Relaxed structures from a DFT study of interstitial H near the interface of amorphous Hf0.5Zr0.5O2 on amorphous SiO2

They can include metastable forms and reference structures, such as a clean host or a free molecule. Learned potentials proposed many of the starting structures, and made any amorphous part.

A periodic cell (HHf40O300Si70Zr40, charge -1), relaxed in HSE06:
451
Lattice="11 11 0 -11 11 0 0 0 24.4819" pbc="T T T"
Hf -2.978 7.365 0.097
O -3.923 14.695 0.11
O 7.016 14.684 0.083
Zr -7.637 10.791 0.228
Si -2.937 13.401 0.221
Si 7.965 13.355 0.192
Hf -2.962 18.356 0.216
Zr 3.257 10.749 0.273
O 0.781 8.641 0.464
O 0.746 19.828 0.546
O 1.217 3.295 0.556
O 1.207 14.284 0.585
Hf -6.676 7.599 0.927
Hf 4.333 7.627 0.92
O 6.997 12.234 0.92
O -3.898 12.274 0.936
O -1.716 2.793 1.066
Zr -0.402 4.639 1.123
O -1.639 13.82 1.125
O -4.75 8.021 1.193
Hf -0.214 10.235 1.25
Zr -0.37 15.678 1.205
O 6.244 8.005 1.297
O -9.286 11.282 1.31
O 1.542 11.252 1.326
O -2.303 5.818 1.393
O -1.949 8.722 1.368
Hf -0.136 21.483 1.437
Zr -3.678 10.119 1.477
Zr 7.279 10.084 1.545
O -2.27 16.804 1.493
O -2.004 19.708 1.492
O -7.455 9.318 1.889
O 3.387 9.264 1.913
O -6.945 11.924 1.871
O 3.945 11.86 1.905
O -1.865 11.167 2.013
O 9.015 11.162 2.028
Zr -8.715 13.138 2.07
Zr 2.232 13.142 2.118
O 0.597 5.894 2.304
O 0.64 16.949 2.357
O 3.427 6.723 2.479
O 4.195 14.322 2.496
O -6.795 14.405 2.506
O 3.419 17.712 2.492
Hf 5.652 12.916 2.731
Hf -5.284 12.988 2.673
O 0.166 1.377 2.889
O -5.051 10.862 2.919
O 7.366 13.961 2.941
O 0.217 9.059 2.954
O 5.826 10.801 2.957
O -3.546 14.008 3.013
O 0.248 20.155 3.017
Hf -1.736 1.911 3.133
Hf -3.174 4.935 3.053
O 0.291 12.707 3.063
O -1.228 4.132 3.187
Hf -1.675 12.918 3.16
Hf -3.063 15.991 3.241
Hf 1.657 7.607 3.288
O -3.4 9.158 3.286
O -1.132 15.165 3.28
Hf 1.688 18.671 3.314
O 1.507 3.466 3.407
Zr -1.638 8.236 3.436
O 7.589 9.233 3.43
O 1.788 14.67 3.446
O -5.096 5.453 3.529
Zr -7.201 10.499 3.521
Zr 3.681 10.464 3.546
Zr -1.622 19.351 3.516
O -4.991 16.527 3.602
Zr 4.045 5.108 3.664
Zr 3.881 15.986 3.673
O -8.408 12.057 3.921
O 2.583 12.065 3.993
O -2.712 6.596 4.166
Zr 0.336 4.982 4.349
O -2.62 17.703 4.294
O -2.674 11.597 4.432
O 8.23 11.651 4.445
Zr 0.406 16.072 4.403
O -0.076 7.097 4.499
O -8.164 8.8 4.478
O 2.703 8.786 4.548
O -0.004 18.18 4.534
O 2.187 5.975 4.589
O -5.607 12.732 4.596
O 5.388 12.69 4.692
O 2.235 17.055 4.685
Zr -4.206 10.136 4.869
Zr 6.675 10.209 4.935
Hf 1.179 2.023 5.014
Hf 1.156 13.069 5.054
O -0.966 2.4 5.191
O -6.189 10.164 5.178
O 4.668 10.2 5.242
O 3.888 3.928 5.306
O -3.428 4.382 5.325
O -0.987 13.386 5.268
O -1.756 8.952 5.356
O 3.901 14.915 5.393
O -3.353 15.48 5.428
O -1.58 20.129 5.45
Zr -4.415 6.25 5.512
O 4.503 6.34 5.543
O -4.741 8.204 5.479
O 6.169 8.243 5.479
O 0.309 11.23 5.614
O -10.643 11.22 5.657
Zr -4.43 17.299 5.699
O 4.57 17.296 5.681
O 1.269 3.915 5.836
O 1.291 14.954 5.873
O -0.868 5.288 6.035
Zr 9.295 11.396 6.147
O -0.825 16.345 6.074
Hf -6.762 8.375 6.189
Hf 4.162 8.394 6.183
Zr -1.752 11.436 6.231
Hf -6.469 13.261 6.312
Zr -1.137 7.293 6.369
Hf 4.459 13.222 6.405
Zr -1.048 18.351 6.375
Zr -2.06 3.68 6.543
Hf 2.764 5.189 6.574
O -8.489 12.719 6.601
Zr -1.961 14.67 6.621
O -3.628 10.726 6.724
O 2.443 12.688 6.687
Hf 2.786 16.202 6.709
O 7.417 10.648 6.783
O -8.036 9.773 7.049
O -2.923 17.929 7.04
O -3.001 6.614 7.086
Zr -9.963 10.087 7.13
Zr 0.986 10.089 7.058
O 0.564 8.036 7.164
O 8.441 12.857 7.232
O 2.907 9.744 7.329
O 0.575 19.102 7.306
O -2.488 12.859 7.434
O 3.177 7.031 7.454
O -6.046 11.626 7.462
O 4.961 11.593 7.58
O 5.981 13.912 7.619
O -5.027 13.963 7.556
O 3.177 18.064 7.555
O -0.991 10.198 7.702
O 3.48 3.751 7.935
O 5.132 8.767 7.932
O 10.114 10.554 7.882
O 1.261 5.495 8.007
O 5.86 5.86 8.015
O -5.883 8.81 7.973
O 3.466 14.726 8.023
O 0.009 14.06 8.073
O 1.25 16.527 8.126
O 0.174 2.908 8.192
Zr 6.842 11.987 8.322
Zr -4.234 11.998 8.364
O -2.198 15.448 8.41
O -2.112 4.266 8.479
O -5.298 5.787 8.514
Zr 1.995 2.248 8.571
O 1.062 11.337 8.632
O -9.369 11.217 8.698
Zr 1.764 13.229 8.654
Hf 1.724 7.374 8.847
Hf -7.143 10.493 8.82
Hf -3.193 17.174 8.914
Hf 4.046 10.394 8.989
Hf -3.21 6.04 9.08
Hf 1.742 18.341 9.062
O -1.171 6.493 9.248
Hf -5.791 15.075 9.166
Zr -0.112 4.585 9.261
Hf 5.212 14.924 9.278
Zr -0.26 15.655 9.305
O -1.24 17.621 9.28
Hf 4.958 7.438 9.392
Hf -6.151 7.505 9.467
O -2.779 10.995 9.542
O -7.868 8.748 9.61
O 3.396 12.331 9.57
O -7.361 12.499 9.602
O 3.232 8.533 9.674
O 0.503 8.802 9.721
Zr -0.757 10.538 9.729
O 6.078 10.468 9.655
O -5.249 10.726 9.745
O -4.015 7.723 9.791
O 6.97 7.732 9.83
O 8.491 12.051 9.766
O 0.424 19.879 9.833
O 3.818 5.839 9.907
Zr 10.254 10.691 9.867
O -4.738 13.419 10.042
O 6.058 13.191 10.107
O 3.348 17.209 10.148
O -4.224 15.949 10.221
O -3.982 4.543 10.266
O 1.563 3.575 10.391
O 1.198 14.52 10.404
O 1.145 6.171 10.477
O 0.849 17.162 10.644
Zr -3.775 9.589 10.726
Hf 8.078 13.839 10.704
O 9.067 9.32 10.829
O -0.176 12.037 10.845
O 0.166 0.985 10.935
O -1.039 3.604 10.941
O -1.723 9.136 10.921
O 3.966 14.735 10.947
O -1.488 14.903 10.939
Zr -0.535 7.499 11.027
O -6.784 14.703 11.047
Zr 7.053 9.433 11.094
Zr -0.658 18.629 11.063
O -5.867 8.51 11.293
O 3.915 10.637 11.335
Hf 2.753 5.071 11.422
O 5.126 8.368 11.378
Hf -6.538 12.694 11.424
Hf -3.449 14.45 11.38
Hf 4.148 12.732 11.492
Hf 2.435 16.019 11.544
O -7.133 10.778 11.651
O -2.064 6.417 11.85
Hf 0.474 2.633 11.96
Hf -0.24 13.599 11.98
O -2.06 17.678 12.182
Si 4.167 9.347 12.272
Si -6.735 9.397 12.343
O -3.522 10.685 12.318
O 7.283 10.945 12.291
O 2.401 12.936 12.425
O -8.353 13.03 12.486
O -2.312 13.051 12.491
O -4.812 12.953 12.575
O 7.896 13.441 12.579
O 0.501 7.408 12.682
O 0.418 18.939 12.664
H -3.956 15.432 12.808
O -3.749 8.04 12.95
O 2.885 8.726 13.031
O 5.425 12.67 12.987
O 0.814 15.298 13.002
O 3.49 5.902 13.067
Si -3.507 12.082 13.061
O 3.353 16.789 13.146
O 0.881 4.272 13.217
O 7.246 8.306 13.159
O -7.938 8.647 13.154
Si 6.97 12.248 13.181
Si -2.651 6.882 13.264
O 5.152 9.785 13.518
O -5.696 9.731 13.57
Si -2.594 18.217 13.581
O 0.478 1.687 13.726
Si 1.749 12.437 13.835
O 0.201 12.826 13.769
Si -8.957 12.408 13.898
O 1.857 10.853 13.971
O -3.333 5.7 14.131
Si -4.755 8.555 14.135
O -8.692 10.863 14.126
Si 0.058 7.41 14.218
O -1.547 7.616 14.211
Si 0.114 18.707 14.215
Si 6.1 8.73 14.279
O -1.471 15.264 14.343
O -5.649 7.238 14.412
Si 2.203 9.361 14.376
Si 4.271 17.009 14.45
O -1.467 19.021 14.433
Si 4.286 6.074 14.451
O 5.288 7.367 14.514
Si -8.53 9.329 14.508
Si 0.139 15.628 14.465
O -1.416 4.068 14.643
O -3.451 11.846 14.647
O -3.259 17.145 14.58
Si 0.177 4.483 14.683
O 7.386 11.944 14.718
O 4.982 15.57 14.727
O -5.955 15.661 14.713
O 0.378 17.201 14.708
O 0.877 8.618 14.9
O 0.372 6.053 15.012
O 2.63 13.124 14.988
O 1.077 19.705 15.025
O -8.176 13.186 15.064
Si -2.727 4.76 15.304
O -3.821 9.231 15.288
Si -2.619 15.865 15.332
O 6.961 9.441 15.456
O 3.253 9.348 15.602
O 3.401 6.305 15.812
O -7.533 9.231 15.782
Si -3.368 10.719 15.791
O 0.61 14.909 15.832
Si 7.649 10.884 15.886
O 7.11 14.784 15.905
O -3.806 14.907 15.892
O 3.502 17.337 15.863
O 0.697 3.741 16.02
Si 5.491 14.866 16.094
Si -5.42 14.974 16.079
O 9.215 10.896 16.35
O 4.797 13.42 16.376
O -6.011 13.499 16.388
O -2.215 5.686 16.532
O -1.895 10.831 16.464
Si -7.538 12.992 16.526
Si 3.236 12.993 16.47
O -1.781 16.35 16.623
O 0.145 12.498 16.893
O -4.409 11.112 16.953
O -7.712 11.489 17.042
O 2.922 11.521 17.036
O 0.37 1.309 17.055
Si 3.298 9.968 17.087
Si 0.755 14 17.149
Si -7.618 9.91 17.239
Si 0.942 2.828 17.314
Si 4.088 6.212 17.279
O 6.912 11.322 17.251
O -6.006 15.864 17.317
Si 4.271 17.242 17.291
O 2.349 13.947 17.438
O 4.97 15.772 17.352
O -5.458 7.236 17.475
O 2.545 2.843 17.557
O 5.137 7.405 17.592
O 4.777 9.947 17.634
Si 10.014 11.588 17.592
Si -1.077 11.678 17.573
Si -2.096 5.755 18.127
O 2.399 9.07 18.076
O -6.296 9.673 18.098
Si -2.183 16.703 18.135
O -3.554 17.493 18.113
O -8.728 9.169 18.155
Si -4.855 10.323 18.268
Si 6.14 10.377 18.284
O 2.97 6.44 18.425
O -1.958 12.81 18.368
O 9.178 12.76 18.361
O 0.012 14.532 18.499
O 3.226 17.651 18.454
O -0.751 6.53 18.567
Si 6.353 7.502 18.649
O -3.924 9.047 18.624
O 6.94 9.007 18.621
O 0.232 3.347 18.68
O -0.595 10.643 18.72
O -2.204 4.286 18.76
O -3.297 6.545 18.794
Si -4.521 7.54 18.758
O 10.316 10.503 18.762
O -1.038 17.619 18.756
O -2.426 15.347 18.972
Si 2.587 7.862 19.138
Si -1.285 3.054 19.179
Si -1.412 14.117 19.172
Si 2.545 18.937 19.187
O -4.891 11.361 19.478
O 5.898 11.178 19.649
O 1.153 18.467 19.767
O 1.205 7.649 19.874
Si -0.329 7.232 19.956
Si -0.383 18.224 20.079
O 5.928 7.079 20.158
O -5.263 7.281 20.164
Si -1.077 10.209 20.203
O 3.673 8.32 20.267
O -1.138 8.602 20.282
Si 9.858 10.209 20.29
O -7.554 8.428 20.458
O -1.082 19.618 20.509
O 8.354 10.716 20.568
O -2.532 10.789 20.57
O -1.391 2.857 20.793
Si -3.953 11.509 20.762
Si 6.951 11.464 20.822
O -1.347 13.864 20.784
O 7.147 13.051 20.907
O -3.806 13.084 21.009
O -0.545 6.171 21.169
Si 4.752 7.524 21.181
Si -6.405 7.598 21.247
O -0.035 10.87 21.253
O 10.833 10.976 21.337
O -0.532 17.163 21.295
Si -2.707 2.824 21.738
O 3.976 6.257 21.813
Si -2.63 13.862 21.783
O 3.89 17.257 21.812
O -4.718 10.861 22.013
O -3.254 4.293 22.103
O 6.291 10.954 22.193
O -3.177 15.331 22.154
O 5.422 8.472 22.331
O -5.678 8.46 22.436
O 1.028 1.915 22.693
Si -0.336 6.577 22.726
O 1.042 7.492 22.653
Si 0.44 11.31 22.719
O 0.988 12.851 22.732
Si -10.572 11.394 22.773
O -5.773 15.22 22.832
O 5.165 15.217 22.804
Si -0.326 17.622 22.835
O 1.02 18.573 22.751
O 2.622 4.14 22.899
O 2.577 15.093 22.907
Si 3.911 5.152 23.007
Si 3.844 16.14 22.996
Si -4.878 9.709 23.098
O -9.278 10.33 23.05
O 1.734 10.264 23.055
O -1.573 7.443 23.229
Si 6.107 9.695 23.154
O 8.485 13.034 23.155
O -2.386 13.085 23.198
Si -4.343 4.613 23.266
Si -4.287 15.635 23.304
O -1.579 18.46 23.337
Si 1.991 2.837 23.629
Si 1.609 8.643 23.592
O -4.234 6.146 23.659
Si 1.953 13.795 23.655
O -4.215 17.164 23.718
Si 1.567 19.752 23.676
O -0.205 5.344 23.777
O -3.495 9.332 23.85
O 7.472 9.319 23.941
O -0.579 10.972 23.892
O -0.162 16.39 23.875
O 3.18 8.589 23.96
O -7.846 8.653 24.018
O 10.491 11.152 24.035
O -7.884 12.84 24.238
O 3.067 12.782 24.261
O 3.953 5.943 24.406
O 5.197 10.181 24.42
O -5.692 10.327 24.369
O 3.901 16.934 24.392
